Relaxed surfaces of CaMgB4 (Cmmm)

Miller indices refer to the conventional cell with roughly a = 7.4 Å, b = 9.4 Å, c = 3.8 Å. A slab's termination, or an adsorbate's site, needn't be the most stable one. Unless it was free, the lattice is the bulk crystal's, which may come from another functional.

A (201) slab with Ca4Mg2 beyond the crystal's formula (B32Ca12Mg10), relaxed in r2SCAN:
54
Lattice="7.1085 0 0 0.6736 7.0765 0 0 0 28.1678" pbc="T T F"
Mg 1.669 1.518 7.691
Ca 5.245 1.471 7.727
Ca 1.961 5.081 7.727
Mg 5.104 4.641 8.889
B 0.018 0.016 9.28
B 3.429 3.118 9.419
B 6.146 1.115 10.057
B 1.692 6.013 10.058
B 5.104 2.513 10.192
B 2.986 4.843 10.192
Ca 3.207 0.374 10.27
Ca 0.677 3.156 10.27
B 0.569 0.517 10.884
Mg 6.528 5.936 11.069
B 5.481 3.802 11.365
B 4.304 5.095 11.365
Mg 3.222 2.93 11.796
B 1.496 1.36 12.123
B 6.795 4.106 12.592
B 4.732 6.375 12.592
Ca 5.845 1.43 12.82
Ca 1.978 5.683 12.82
B 3.118 0.758 12.922
B 1.05 3.032 12.921
B 6.371 5.793 13.425
Mg 4.634 4.214 13.702
B 3.542 2.034 14.084
B 2.36 3.333 14.084
Mg 1.267 1.153 14.466
B 7.313 6.65 14.743
B 4.852 2.335 15.246
B 2.784 4.609 15.246
Ca 7.165 3.937 15.348
Ca 4.598 6.76 15.348
B 6.215 1.26 15.576
B 1.843 6.068 15.576
B 4.405 4.006 16.045
Mg 2.679 2.436 16.372
B 1.598 0.271 16.802
B 0.421 1.565 16.802
Mg 7.155 6.507 17.099
B 5.333 4.849 17.284
Ca 5.225 2.21 17.898
Ca 2.695 4.992 17.898
B 2.916 0.524 17.976
B 0.797 2.853 17.976
B 6.864 4.252 18.111
B 4.883 6.43 18.11
B 2.473 2.249 18.749
B 5.884 5.35 18.888
Mg 0.798 0.726 19.278
Ca 3.941 0.285 20.44
Ca 0.657 3.895 20.441
Mg 4.232 3.849 20.477

A (201) slab with Ca4 beyond the crystal's formula (B32Ca12Mg8), relaxed in r2SCAN:
52
Lattice="7.1085 0 0 0.6736 7.0765 0 0 0 28.1678" pbc="T T F"
Ca 5.09 1.576 7.772
Ca 2.051 4.918 7.772
Mg 5.174 4.705 8.841
B 7.743 7.041 9.368
B 3.518 3.198 9.462
B 6.117 1.11 10.032
B 1.685 5.984 10.032
Ca 3.147 0.403 10.222
B 5.112 2.538 10.199
Ca 0.699 3.094 10.222
B 3.012 4.849 10.199
B 0.562 0.511 10.906
Mg 6.51 5.92 11.091
B 5.488 3.808 11.381
B 4.311 5.102 11.381
Mg 3.219 2.927 11.809
B 1.484 1.349 12.102
B 6.8 4.101 12.602
B 4.727 6.381 12.602
Ca 5.84 1.436 12.809
Ca 1.983 5.678 12.809
B 3.124 0.758 12.924
B 1.05 3.039 12.924
B 6.371 5.793 13.421
Mg 4.637 4.217 13.715
B 3.543 2.032 14.084
B 2.359 3.334 14.084
Mg 1.265 1.15 14.453
B 7.313 6.65 14.747
B 4.852 2.328 15.244
B 2.777 4.609 15.244
Ca 7.17 3.93 15.359
Ca 4.592 6.765 15.359
B 6.21 1.266 15.566
B 1.849 6.062 15.566
B 4.418 4.017 16.065
Mg 2.682 2.439 16.359
B 1.591 0.264 16.787
B 0.414 1.559 16.787
Mg 7.174 6.523 17.077
B 5.34 4.855 17.262
Ca 5.202 2.272 17.946
Ca 2.755 4.963 17.946
B 2.89 0.518 17.969
B 0.789 2.828 17.969
B 6.893 4.256 18.136
B 4.89 6.459 18.136
B 2.384 2.168 18.706
B 5.941 5.402 18.8
Mg 0.727 0.661 19.327
Ca 3.851 0.449 20.396
Ca 0.811 3.791 20.396

A (201) slab with Ca9Mg beyond the crystal's formula (B68Ca26Mg18), relaxed in r2SCAN:
112
Lattice="7.1085 0 0 -1.3472 14.1531 0 0 0 30.7974" pbc="T T F"
Ca 4.14 13.069 7.866
Ca 6.093 7.448 8.195
Ca 3.606 2.822 8.922
Mg 3.28 9.962 9.13
Ca 2.604 6.71 10.136
Ca -0.613 10.87 10.13
Ca -0.061 3.966 10.166
B 5.418 5.955 10.168
B 0.388 8.154 10.203
B 4.987 13.076 10.24
Ca 1.74 13.816 10.24
B 4.601 4.656 10.444
B 3.986 11.796 10.369
B 1.595 9.064 10.526
B -0.152 6.604 10.636
Mg 5.813 1.073 10.961
Mg 5.171 8.241 11.042
B -0.815 13.358 11.042
B 4.751 3.223 11.313
B 2.999 9.124 11.433
B 4.174 10.41 11.419
B 3.672 1.924 11.503
Mg 2.564 4.137 11.764
Mg 1.944 11.211 11.768
B 0.823 5.704 11.988
B 0.266 12.798 12.132
B 6.137 2.904 12.522
B 4.039 0.681 12.605
B 3.399 7.801 12.603
B 5.47 10.063 12.606
Ca 1.297 1.38 12.815
B 0.382 4.028 12.826
Ca 5.179 5.676 12.84
B 2.463 6.334 12.875
Ca 0.621 8.455 12.862
B -0.265 11.064 12.936
Ca 4.491 12.732 12.881
B 1.811 13.352 12.925
B 5.718 1.286 13.387
B 5.038 8.365 13.437
Mg 3.96 2.869 13.725
Mg 3.297 9.942 13.757
B 1.676 3.752 14.037
B 2.858 5.056 14.043
B 1.031 10.813 14.089
B 2.21 12.097 14.095
Mg 0.61 5.906 14.425
Mg -0.069 12.99 14.457
B 6.638 0.428 14.685
B 5.97 7.494 14.723
B 2.1 2.473 15.222
B 4.176 4.744 15.243
B 1.437 9.529 15.271
B 3.507 11.808 15.258
Ca 3.919 0.325 15.39
Ca 6.483 3.146 15.38
Ca 3.248 7.398 15.418
Ca 5.812 10.219 15.407
B 1.184 1.015 15.527
B 4.876 12.889 15.54
B 5.555 5.8 15.554
B 0.522 8.07 15.576
B 3.76 3.05 16.074
B 3.092 10.116 16.113
Mg 1.344 11.707 16.34
Mg 2.012 4.638 16.372
B -0.935 12.6 16.703
B 0.244 13.884 16.709
B -0.236 5.488 16.754
B 0.946 6.792 16.761
Mg 6.434 0.602 17.041
Mg 5.77 7.675 17.072
B 4.693 2.178 17.36
B 4.012 9.258 17.411
Ca 2 2.089 17.935
B 0.159 4.209 17.923
B -0.536 11.345 17.873
Ca 3.892 11.965 17.916
B 1.54 13.633 17.862
Ca 4.551 4.868 17.957
B 2.239 6.516 17.971
Ca 1.325 9.164 17.983
B 4.26 0.481 18.192
B 6.332 2.743 18.194
B 5.691 9.863 18.193
B 3.594 7.64 18.275
B 1.008 11.899 18.666
B 1.799 4.84 18.809
Mg 0.058 6.407 19.033
Mg -0.67 13.486 19.029
B 6.058 8.62 19.294
B 5.557 0.134 19.379
B 6.732 1.42 19.364
B 4.98 7.321 19.484
Mg 4.559 2.303 19.756
Mg 3.917 9.471 19.837
B 2.09 11.339 19.755
B 2.774 3.939 20.162
B 1.027 1.48 20.272
B 5.129 5.888 20.353
B 4.398 12.901 20.428
B 2.234 2.39 20.594
B 4.312 4.589 20.629
Ca 2.682 6.578 20.631
Ca -0.466 10.881 20.557
B 3.397 11.621 20.558
Ca 0.018 3.834 20.662
Ca 1.887 13.827 20.667
Mg 6.45 0.581 21.667
Ca 6.124 7.721 21.875
Ca 3.637 3.096 22.603
Ca 4.243 11.628 22.931

A (201) slab with B2CaMg beyond the crystal's formula (B38Ca10Mg10), relaxed in r2SCAN:
58
Lattice="7.1085 0 0 0.6736 7.0765 0 0 0 28.1678" pbc="T T F"
Mg 6.156 5.598 7.877
B 1.785 1.624 8.204
B 2.93 0.697 8.747
B 0.972 2.851 8.747
Ca 5.22 2.141 8.808
Ca 2.626 4.993 8.808
B 7.275 4.138 9.146
B 4.809 6.85 9.146
B 2.571 2.338 9.539
Mg 0.594 0.541 9.794
B 7.395 5.527 10.098
B 6.203 6.838 10.098
Mg 5.156 4.689 10.48
B 3.458 3.145 10.715
B 5.975 1.059 11.278
B 1.621 5.848 11.278
Ca 3.218 0.384 11.533
Ca 0.687 3.167 11.533
B 5.087 2.525 11.585
B 2.996 4.825 11.585
B 0.525 0.478 12.126
Mg 6.566 5.97 12.425
B 5.476 3.791 12.751
B 4.293 5.092 12.751
Mg 3.215 2.924 13.115
B 1.462 1.33 13.392
B 6.782 4.089 13.936
B 4.713 6.364 13.936
Ca 5.851 1.435 14.084
Ca 1.983 5.689 14.084
B 3.121 0.76 14.232
B 1.052 3.035 14.232
B 6.372 5.794 14.775
Mg 4.619 4.2 15.052
B 3.541 2.031 15.416
B 2.358 3.332 15.416
Mg 1.269 1.153 15.743
B 7.309 6.646 16.042
B 4.838 2.299 16.583
Ca 7.147 3.956 16.635
B 2.747 4.599 16.583
Ca 4.616 6.74 16.635
B 6.213 1.276 16.89
B 1.859 6.065 16.89
B 4.376 3.979 17.453
Mg 2.678 2.435 17.688
B 1.631 0.286 18.07
B 0.439 1.597 18.07
Mg 7.24 6.583 18.373
B 5.263 4.786 18.629
B 3.025 0.274 19.022
B 0.559 2.986 19.022
Ca 5.208 2.131 19.36
B 6.862 4.273 19.421
Ca 2.614 4.983 19.36
B 4.904 6.427 19.421
B 6.049 5.5 19.964
Mg 1.678 1.525 20.291

A (201) slab with B2Ca4Mg4 beyond the crystal's formula (B34Ca12Mg12), relaxed in r2SCAN:
58
Lattice="7.1085 0 0 0.6736 7.0765 0 0 0 30.0894" pbc="T T F"
Mg 6.307 5.736 7.701
Ca 4.804 1.898 8.571
Ca 2.345 4.603 8.571
Mg 0.698 0.635 9.195
B 7.44 5.617 9.814
B 6.297 6.874 9.814
Mg 5.239 4.764 10.05
B 3.657 3.326 10.644
B 6.054 1.103 10.868
B 1.672 5.923 10.868
Ca 3.236 0.383 11.177
B 5.128 2.546 11.21
Ca 0.687 3.185 11.177
B 3.021 4.864 11.21
B 0.579 0.527 11.677
Mg 6.592 5.994 12.065
B 5.483 3.815 12.381
B 4.317 5.097 12.381
Mg 3.206 2.915 12.849
B 1.479 1.345 13.01
B 6.811 4.114 13.588
B 4.741 6.391 13.588
Ca 5.864 1.441 13.73
Ca 1.99 5.701 13.73
B 3.132 0.757 13.874
B 1.05 3.046 13.874
B 6.364 5.787 14.394
Mg 4.636 4.215 14.706
B 3.545 2.03 15.045
B 2.357 3.336 15.045
Mg 1.266 1.151 15.384
B 7.32 6.656 15.695
B 4.851 2.32 16.215
B 2.769 4.61 16.215
Ca 7.146 3.926 16.359
Ca 4.585 6.742 16.359
B 6.199 1.253 16.502
B 1.834 6.052 16.502
B 4.423 4.022 17.079
Mg 2.696 2.451 17.241
B 1.584 0.269 17.708
B 0.418 1.552 17.708
Mg 7.092 6.449 18.024
B 5.322 4.84 18.412
B 2.881 0.503 18.879
Ca 5.214 2.182 18.913
B 0.773 2.82 18.879
Ca 2.666 4.984 18.913
B 6.956 4.263 19.221
B 4.903 6.52 19.221
B 2.244 2.041 19.446
Mg 0.662 0.602 20.04
B 7.387 5.569 20.275
B 6.244 6.826 20.275
Mg 5.204 4.732 20.895
Ca 3.557 0.764 21.519
Ca 1.098 3.468 21.519
Mg 7.376 6.707 22.389

A (201) slab with Ca3Mg7 beyond the crystal's formula (B68Ca20Mg24), relaxed in r2SCAN:
112
Lattice="7.1085 0 0 -1.3472 14.1531 0 0 0 28.8758" pbc="T T F"
Mg 2.633 4.062 7.608
Mg 2.928 11.248 7.833
Mg 0.02 6.499 8.248
Mg 5.811 13.485 8.463
Ca 3.765 0.437 9.117
Ca 6.468 3.176 9.129
Ca 3.265 7.338 9.107
B 2.126 2.436 9.192
B 4.233 4.633 9.213
B 1.721 9.59 9.244
Ca 5.894 10.212 9.157
B 1.292 1.121 9.458
B 5.46 5.548 9.539
B 0.801 8.277 9.474
B 3.667 3.091 9.686
B 3.145 9.852 9.941
Mg 1.207 11.781 10.078
Mg 1.915 4.723 10.156
B 0.14 13.893 10.405
B -0.257 5.579 10.484
B 0.941 6.881 10.473
B -0.908 12.563 10.595
Mg 5.797 7.682 10.804
Mg 6.408 0.666 10.858
B 4.663 2.187 11.025
B 4.196 9.349 11.085
B 1.548 13.56 11.585
B 0.132 4.291 11.653
B 2.225 6.548 11.66
B -0.53 11.316 11.658
Ca 3.832 12.017 11.827
B 4.237 0.521 11.863
Ca 1.929 2.155 11.872
B 6.314 2.826 11.928
Ca 4.49 4.93 11.887
Ca 1.284 9.219 11.905
B 5.689 9.836 11.944
B 3.592 7.499 11.999
B 1.791 4.841 12.511
B 1.143 11.925 12.455
Mg 0.05 6.427 12.804
Mg -0.63 13.51 12.782
B 5.537 0.237 13.082
B 6.716 1.546 13.09
B 4.893 7.303 13.119
B 6.079 8.583 13.124
Mg 4.471 2.393 13.468
Mg 3.809 9.473 13.472
B 2.066 11.063 13.726
B 2.725 3.982 13.764
B 0.933 1.234 14.284
B 5.296 6.017 14.316
B 0.257 8.299 14.298
B 4.616 13.108 14.26
Ca -0.664 10.954 14.415
Ca 1.898 13.787 14.419
Ca -0.002 3.881 14.457
Ca 2.56 6.713 14.461
B 2.31 2.281 14.592
B 4.388 4.559 14.616
B 1.639 9.369 14.578
B 3.709 11.651 14.559
B -0.829 13.686 15.112
B -0.169 6.604 15.15
Mg 5.881 1.122 15.408
Mg 5.196 8.195 15.404
B 3.636 1.969 15.786
B 4.815 3.277 15.794
B 2.926 9.085 15.752
B 4.112 10.365 15.757
Mg 2.526 4.158 16.093
Mg 1.846 11.241 16.071
B 0.753 5.743 16.421
B 0.105 12.827 16.365
B 4.038 0.688 16.948
B 3.316 7.832 16.931
B 5.412 10.169 16.877
Ca 1.314 1.36 17.004
B 6.115 2.994 17.013
Ca 5.172 5.651 17.049
Ca 0.612 8.449 16.971
Ca 4.515 12.738 16.988
B 2.426 6.352 17.218
B -0.329 11.12 17.216
B 1.764 13.377 17.222
B 0.349 4.108 17.291
B 4.809 8.319 17.791
B 5.689 1.328 17.851
Mg 3.944 2.849 18.017
Mg 3.208 9.986 18.072
B 2.804 5.105 18.281
B 0.955 10.787 18.403
B 2.153 12.088 18.392
B 1.756 3.775 18.471
Mg -0.018 12.945 18.72
Mg 0.689 5.887 18.798
B 5.86 7.816 18.935
B 6.685 0.423 19.19
B 3.545 12.12 19.337
B 1.952 2.393 19.418
B 1.095 9.39 19.402
B 0.175 8.078 19.632
Ca 3.884 0.339 19.747
B 1.118 1.079 19.684
Ca 3.111 7.455 19.719
B 4.772 13.034 19.662
Ca 6.587 3.077 19.759
Ca 5.74 10.33 19.769
Mg 3.193 4.182 20.413
Mg 1.877 11.169 20.628
Mg 6.077 6.419 21.043
Mg -0.737 13.605 21.268
